Relaxed point defects in Ca4Ru6O19 (I23)

Each is one defect in a periodic cell, named by the atoms that it adds and removes. Nearby atoms may have rearranged, and its site needn't be the most stable one. Unless it was free, the lattice is the bulk crystal's, which may come from another functional.

One O vacancy (Ca16O75Ru24, net moment 2 μB), relaxed in r2SCAN:
115
Lattice="-0.0058 9.0688 9.0688 9.0688 9.0688 -0.0058 -18.1317 -18.1317 -18.1317" pbc="T T T"
O -13.603 -13.598 -16.871
Ca -16.151 -16.151 -16.151
Ca -11.065 -11.055 -16.132
O -9.092 -6.469 -15.122
Ca -14.927 -12.275 -14.934
O -11.045 -10.672 -13.68
O -13.597 -13.597 -13.597
O -13.61 -10.305 -13.605
Ru -12.118 -9.045 -13.58
Ru -9.077 -7.581 -13.576
O -11.013 -7.478 -13.556
O -7.802 -4.534 -13.604
Ca -12.275 -12.275 -12.275
O -9.068 -9.067 -12.32
Ca -5.865 -5.859 -12.28
Ru -9.071 -4.542 -12.1
O -9.022 -6.477 -12.009
O -15.119 -9.047 -11.669
O -12.001 -9.089 -11.644
Ca -7.063 -1.996 -11.06
O -10.653 -4.559 -11.027
O -7.436 -4.447 -11.033
O -4.611 -1.976 -10.677
Ru -13.574 -9.064 -10.567
O -13.571 -7.108 -10.64
Ca -10.369 -7.754 -10.374
O -14.773 -9.073 -9.074
O -9.081 -9.081 -9.081
O -6.497 -6.141 -9.075
Ru -13.6 -6.014 -9.078
O -9.081 -5.832 -9.069
Ru -10.557 -4.563 -9.102
O -9.061 -3.369 -9.081
O -11.68 -3.027 -9.07
Ru -4.511 -3.049 -9.051
O -3.251 0.001 -9.072
O -11.658 -6.127 -9.028
Ru -7.577 -4.562 -9.042
O -6.446 -2.999 -9.047
Ca -7.79 -7.79 -7.79
O -4.537 -4.53 -7.808
Ca -1.305 -1.3 -7.76
Ru -4.507 -0.008 -7.586
O -13.699 -7.094 -7.47
O -4.487 -1.944 -7.484
O -10.649 -4.46 -7.098
O -7.475 -4.509 -7.1
O -6.053 -0.023 -6.475
O -2.94 0.047 -6.483
O -0.006 2.572 -6.147
Ru -9.045 -4.574 -6.033
O -9.053 -2.601 -6.05
Ca -3.212 3.204 -5.864
Ca -5.827 -3.196 -5.842
O -9.079 -0.005 -5.704
O -1.958 -1.584 -4.564
Ru 0.026 1.492 -4.567
O -7.099 1.599 -4.63
O -10.311 -4.536 -4.541
O -4.527 -4.527 -4.527
O -7.113 -1.571 -4.502
Ru -9.07 -1.498 -4.505
O -4.534 -1.247 -4.536
Ru -6.02 -0.009 -4.531
Ru -3.031 -0.003 -4.548
O -4.535 1.267 -4.54
O -1.964 1.633 -4.452
O 1.261 4.532 -4.536
O -0.012 0.007 -3.374
Ca -3.222 -3.222 -3.222
Ca 3.227 3.242 -3.202
Ru 0.018 4.557 -3.055
O 0.022 2.622 -3.005
O -9.095 -2.575 -2.932
O -6.133 0.041 -2.589
O -3.033 -0.001 -2.611
Ca -1.992 2.006 -2.002
O -1.609 4.458 -1.982
O 1.585 4.582 -1.95
O -4.465 1.971 -1.58
O 4.504 7.111 -1.59
Ru -4.569 -0.034 -1.488
O 4.533 4.535 -1.253
Ca 1.309 7.764 -1.306
O -4.542 4.528 -1.242
O -5.838 0 -0.012
Ru -4.58 3.036 0.024
O -2.606 3.019 0.016
O 2.594 3.015 -0.029
O -0.011 3.365 -0.01
Ru -1.504 4.564 -0.001
Ru 1.482 4.561 -0.014
O -0.004 5.817 -0.005
Ru 4.521 6.038 -0.008
O -2.581 6.137 -0.026
O 2.586 6.129 0.041
O 5.694 9.057 0.002
Ru 4.501 9.095 1.486
O -4.515 1.969 1.594
O 4.616 7.105 1.627
O 1.593 4.439 1.969
O -1.577 4.567 1.955
O 2.922 9.063 2.566
O 6.064 9.091 2.617
O 0.035 6.479 2.936
Ru -0.015 4.537 3.049
O -0.006 9.057 3.231
Ca 5.867 12.295 3.236
Ru -0.039 7.58 4.5
Ru 3.03 9.093 4.489
O 4.533 10.33 4.526
O 7.816 13.601 4.529
O 1.965 7.488 4.603
O 1.963 10.663 4.554
O -0.007 6.458 6.036
